Relaxed structures from a DFT study of S substituting for Al at the metastable form of the coincidence interface of Al-terminated θ-CuAl2(001) with Ta-terminated WC-type TaN(0001)

They can include metastable forms and reference structures, such as a clean host or a free molecule. Learned potentials proposed many of the starting structures, and made any amorphous part.

A slab (Al62Cu31N45Ta60), relaxed in r2SCAN with the first 48 atoms held:
198
Lattice="6.0007 6.0007 0 -12.0015 6.0007 0 0 0 35.87" pbc="T T F"
N 1.967 2.003 13.746
N -9.244 5.205 13.701
N -1.64 5.608 13.749
N 5.959 5.995 13.748
N -4.458 6.418 13.737
N -7.236 7.208 13.728
N -5.248 9.198 13.729
N -0.849 2.811 13.8
N -3.647 3.6 13.75
N 3.955 4.006 13.758
N -6.449 4.395 13.77
N 1.171 4.793 13.791
N 3.167 6.791 13.792
N 0.359 7.603 13.777
N -2.434 8.411 13.771
Ta -2.058 4.021 15.233
Ta -4.83 4.807 15.187
Ta -7.667 5.622 15.172
Ta -0.032 5.969 15.22
Ta -10.415 6.375 15.155
Ta -2.847 6.792 15.186
Ta 1.994 7.993 15.224
Ta -8.406 8.381 15.191
Ta -3.663 9.628 15.174
Ta -6.42 10.367 15.196
Ta -1.217 1.165 15.271
Ta 0.796 3.179 15.269
Ta 2.786 5.175 15.32
Ta -5.641 7.603 15.251
Ta -0.816 8.777 15.311
Cu -6.507 4.689 17.241
Cu -2.725 8.471 17.238
Cu -9.609 7.434 17.337
Cu -5.468 11.582 17.341
Cu -2.266 2.542 17.418
Cu -0.575 4.23 17.422
Al -4.4 3.554 17.631
Al -8.997 4.958 17.6
Al -4.42 6.395 17.588
Al -1.588 6.365 17.612
Al 1.157 6.792 17.597
Al -7.696 9.639 17.56
Al -7.13 7.01 17.697
Al -5.054 9.099 17.7
Al 0.059 1.906 17.804
Al 1.781 4.058 17.799
Al 3.898 6.176 17.794
Al -0.806 8.773 18.719
Ta -1.244 1.205 6.514
Ta 0.756 3.206 6.514
Ta -2.042 4.003 6.514
Ta -4.841 4.802 6.507
Ta 2.757 5.206 6.514
Ta -7.642 5.603 6.5
Ta -0.041 6.003 6.515
Ta -10.445 6.406 6.503
Ta -2.84 6.802 6.507
Ta -5.642 7.604 6.5
Ta 1.959 8.003 6.515
Ta -8.445 8.406 6.504
Ta -0.84 8.802 6.508
Ta -3.642 9.604 6.5
Ta -6.445 10.406 6.504
N 1.955 2.007 7.98
N -0.843 2.805 7.989
N -3.642 3.603 7.987
N 3.955 4.007 7.981
N -6.442 4.402 7.979
N 1.157 4.805 7.99
N -9.245 5.205 7.973
N -1.641 5.603 7.987
N 5.955 6.007 7.98
N -4.442 6.403 7.978
N 3.157 6.805 7.99
N -7.245 7.206 7.973
N 0.358 7.604 7.988
N -2.441 8.404 7.979
N -5.245 9.206 7.974
Ta -1.239 1.2 9.416
Ta 0.762 3.2 9.416
Ta -2.037 3.998 9.415
Ta -4.837 4.797 9.405
Ta 2.762 5.2 9.417
Ta -7.637 5.598 9.396
Ta -0.036 5.998 9.416
Ta -10.44 6.4 9.399
Ta -2.836 6.798 9.405
Ta -5.637 7.599 9.397
Ta 1.964 7.998 9.416
Ta -8.439 8.401 9.401
Ta -0.836 8.798 9.409
Ta -3.637 9.599 9.396
Ta -6.439 10.401 9.402
N -9.241 5.202 10.846
N 1.957 2.007 10.859
N -0.841 2.802 10.879
N -3.64 3.599 10.87
N 3.957 4.005 10.863
N -6.441 4.398 10.861
N 1.161 4.802 10.88
N -1.638 5.602 10.87
N 5.955 6.005 10.86
N -4.441 6.402 10.858
N 3.16 6.801 10.881
N -7.241 7.203 10.851
N 0.36 7.602 10.875
N -2.437 8.402 10.862
N -5.242 9.202 10.851
Ta -1.239 1.201 12.338
Ta 0.761 3.2 12.336
Ta -2.037 3.998 12.325
Ta -4.84 4.797 12.311
Ta 2.763 5.199 12.34
Ta -7.637 5.597 12.295
Ta -0.035 6 12.329
Ta -10.441 6.402 12.293
Ta -2.836 6.801 12.311
Ta -5.639 7.6 12.303
Ta 1.962 7.997 12.33
Ta -8.439 8.402 12.305
Ta -0.837 8.799 12.333
Ta -3.636 9.598 12.295
Ta -6.441 10.401 12.306
Cu -3.448 1.909 19.338
Cu 0.043 5.4 19.349
Cu -8.828 8.345 19.337
Cu -6.384 10.775 19.324
Cu -5.915 5.183 19.437
Cu -3.225 7.897 19.439
Al -1.91 3.864 19.841
Al -10.281 6.238 19.89
Al -1.164 1.057 20.372
Al 0.892 3.118 20.393
Al -8.304 4.277 20.587
Al -7.085 7.106 20.632
Al -5.154 9.054 20.647
Al -5.165 3.086 20.749
Al 3.765 4.206 20.745
Al -3.866 5.831 20.723
Al 1.913 6.053 20.743
Al -1.121 7.132 20.747
Cu -3.071 2.17 21.694
Cu -0.19 5.059 21.713
Cu -9.174 8.032 21.687
Cu -6.058 11.159 21.679
Cu -6.149 5.115 21.803
Cu -3.151 8.116 21.792
Al 0.818 1.159 22.902
Al -1.082 3.061 22.929
Al 1.883 4.144 22.922
Al 3.851 6.095 22.915
Al -4.08 4.168 23.044
Al -8.182 6.058 23.027
Al -2.188 6.065 23.044
Al -5.189 7.145 22.978
Al 0.812 7.166 22.986
Al -7.077 9.074 22.962
Al -1.115 9.089 22.982
Al -4.092 10.173 23.02
Cu -3.125 2.112 24.136
Cu -0.149 5.112 24.147
Cu -9.144 8.12 24.102
Cu -6.147 11.131 24.128
Cu -6.145 5.114 24.217
Cu -3.15 8.12 24.169
Al 3.801 4.162 25.236
Al -1.11 1.147 25.251
Al -5.17 3.055 25.303
Al 0.81 3.06 25.257
Al -2.174 4.142 25.326
Al -10.124 6.099 25.265
Al -4.084 6.056 25.317
Al 1.892 6.088 25.275
Al -1.082 7.203 25.345
Al -8.207 4.16 25.36
Al -7.079 7.161 25.378
Al -5.21 9.12 25.354
Cu -0.12 5.159 26.629
Cu -9.093 8.082 26.56
Cu -3.181 8.162 26.57
Cu -3.044 2.052 26.724
Cu -6.24 5.059 26.699
Cu -6.149 11.213 26.668
Al -4.084 4.195 27.546
Al 3.306 5.591 27.533
Al 0.67 7.4 27.498
Al -5.109 7.029 27.592
Al -7.137 9.164 27.621
Cu -0.737 1.394 27.69
Al -2.127 6.22 27.763
Al 1.297 3.461 27.861
Al -1.321 9.163 27.904
Al -1.495 3.625 27.968
Al -10.444 6.604 27.978
Al -4.487 9.887 27.998
Al -7.736 6.48 28.152
Al -3.31 7.986 29.391
Al -6.014 8.118 29.796

A slab (Al61Cu31N45STa60), relaxed in r2SCAN with the first 48 atoms held:
198
Lattice="6.0007 6.0007 0 -12.0015 6.0007 0 0 0 35.87" pbc="T T F"
N 1.967 2.003 13.746
N -9.244 5.205 13.701
N -1.64 5.608 13.749
N 5.959 5.995 13.748
N -4.458 6.418 13.737
N -7.236 7.208 13.728
N -5.248 9.198 13.729
N -0.849 2.811 13.8
N -3.647 3.6 13.75
N 3.955 4.006 13.758
N -6.449 4.395 13.77
N 1.171 4.793 13.791
N 3.167 6.791 13.792
N 0.359 7.603 13.777
N -2.434 8.411 13.771
Ta -2.058 4.021 15.233
Ta -4.83 4.807 15.187
Ta -7.667 5.622 15.172
Ta -0.032 5.969 15.22
Ta -10.415 6.375 15.155
Ta -2.847 6.792 15.186
Ta 1.994 7.993 15.224
Ta -8.406 8.381 15.191
Ta -3.663 9.628 15.174
Ta -6.42 10.367 15.196
Ta -1.217 1.165 15.271
Ta 0.796 3.179 15.269
Ta 2.786 5.175 15.32
Ta -5.641 7.603 15.251
Ta -0.816 8.777 15.311
Cu -6.507 4.689 17.241
Cu -2.725 8.471 17.238
Cu -9.609 7.434 17.337
Cu -5.468 11.582 17.341
Cu -2.266 2.542 17.418
Cu -0.575 4.23 17.422
Al -4.4 3.554 17.631
Al -8.997 4.958 17.6
Al -4.42 6.395 17.588
Al -1.588 6.365 17.612
Al 1.157 6.792 17.597
Al -7.696 9.639 17.56
Al -7.13 7.01 17.697
Al -5.054 9.099 17.7
Al 0.059 1.906 17.804
Al 1.781 4.058 17.799
Al 3.898 6.176 17.794
Al -0.806 8.773 18.719
Ta -1.244 1.205 6.514
Ta 0.757 3.205 6.514
Ta -2.041 4.003 6.514
Ta -4.84 4.802 6.507
Ta 2.757 5.206 6.515
Ta -7.642 5.603 6.5
Ta -0.041 6.003 6.515
Ta -10.445 6.406 6.503
Ta -2.84 6.802 6.507
Ta -5.642 7.604 6.5
Ta 1.959 8.003 6.515
Ta -8.445 8.406 6.504
Ta -0.84 8.802 6.508
Ta -3.642 9.604 6.5
Ta -6.445 10.406 6.504
N 1.955 2.007 7.98
N -0.843 2.804 7.99
N -3.642 3.602 7.987
N 3.955 4.007 7.981
N -6.442 4.402 7.979
N 1.157 4.805 7.99
N -9.245 5.205 7.973
N -1.641 5.603 7.987
N 5.955 6.007 7.98
N -4.442 6.403 7.978
N 3.157 6.805 7.991
N -7.245 7.206 7.973
N 0.358 7.604 7.988
N -2.441 8.404 7.979
N -5.245 9.206 7.974
Ta -1.239 1.199 9.416
Ta 0.762 3.2 9.416
Ta -2.037 3.998 9.415
Ta -4.837 4.797 9.406
Ta 2.762 5.2 9.417
Ta -7.637 5.598 9.396
Ta -0.036 5.998 9.416
Ta -10.44 6.4 9.399
Ta -2.836 6.798 9.406
Ta -5.637 7.599 9.397
Ta 1.964 7.998 9.416
Ta -8.439 8.401 9.401
Ta -0.835 8.798 9.41
Ta -3.637 9.599 9.396
Ta -6.439 10.401 9.402
N -9.241 5.201 10.847
N 1.957 2.006 10.859
N -0.841 2.802 10.879
N -3.64 3.599 10.87
N 3.957 4.005 10.863
N -6.44 4.397 10.861
N 1.161 4.802 10.88
N -1.638 5.601 10.87
N 5.956 6.005 10.86
N -4.441 6.402 10.858
N 3.16 6.801 10.881
N -7.24 7.203 10.851
N 0.36 7.602 10.876
N -2.436 8.402 10.862
N -5.242 9.202 10.851
Ta -1.239 1.201 12.338
Ta 0.761 3.2 12.337
Ta -2.037 3.998 12.325
Ta -4.84 4.798 12.311
Ta 2.763 5.199 12.34
Ta -7.637 5.597 12.295
Ta -0.035 6 12.329
Ta -10.441 6.402 12.294
Ta -2.836 6.801 12.311
Ta -5.638 7.6 12.303
Ta 1.962 7.997 12.33
Ta -8.439 8.402 12.305
Ta -0.837 8.799 12.333
Ta -3.636 9.598 12.296
Ta -6.44 10.4 12.306
Cu -8.831 8.349 19.32
Cu -6.394 10.788 19.315
Cu -3.433 1.91 19.372
Cu -5.901 5.161 19.433
Cu 0.059 5.393 19.358
Cu -3.216 7.862 19.421
Al -1.902 3.866 19.822
Al -10.278 6.233 19.882
Al -1.176 1.071 20.386
Al 0.885 3.109 20.379
Al -8.317 4.284 20.561
Al -7.095 7.101 20.607
Al -5.16 9.049 20.597
Al 3.742 4.217 20.724
Al -3.844 5.787 20.707
Al -1.119 7.11 20.743
Al -5.176 3.055 20.773
Al 1.894 6.057 20.777
Cu -0.217 5.023 21.723
Cu -9.191 8.03 21.662
Cu -6.077 11.159 21.662
Cu -3.108 2.143 21.776
Cu -6.149 5.108 21.781
Cu -3.159 8.118 21.753
Al 0.818 1.152 22.883
Al 1.847 4.106 22.911
Al 3.845 6.107 22.934
Al -5.203 7.143 22.901
Al -7.083 9.042 22.868
Al -1.125 9.09 22.946
Al -4.1 10.189 22.938
Al -1.101 3.017 22.994
Al -2.234 6.032 23.008
Al -8.209 6.062 22.961
Al 0.795 7.152 23.047
Al -4.123 4.136 23.073
Cu -0.177 5.102 24.14
Cu -9.175 8.095 24.123
Cu -3.19 8.121 24.112
Cu -6.135 11.14 24.106
Cu -3.174 2.08 24.248
Cu -6.176 5.129 24.189
Al 3.755 4.191 24.966
Al 0.782 3.079 25.346
Al -8.245 4.203 25.276
Al -2.282 4.167 25.312
Al -10.144 6.108 25.284
Al -4.156 6.095 25.302
Al -7.129 7.181 25.283
Al -1.13 7.2 25.273
Al -5.197 9.108 25.28
Al -1.152 1.135 25.444
Al -5.261 3.074 25.397
Al 1.846 6.022 25.472
Cu -3.188 8.127 26.495
Cu -0.277 5.127 26.561
Cu -6.138 11.111 26.625
Cu -6.214 5.205 26.668
Cu -9.143 8.3 26.721
Cu -3.29 2.048 26.78
Al 3.524 4.812 27.401
Al -6.846 8.794 27.382
Al -8.466 5.941 27.493
Al 0.861 1.228 27.605
Al -4.103 4.228 27.573
Al -2.222 6.123 27.556
Al -1.345 9.238 27.639
Al -1.267 3.179 27.671
Al 0.395 7.307 27.677
Al -4.782 6.824 27.842
Al -4.231 9.941 27.787
Cu -1.456 0.829 28.049
Al 1.231 3.968 28.096
Al 2.362 6.416 29.085
S -5.551 8.437 29.243
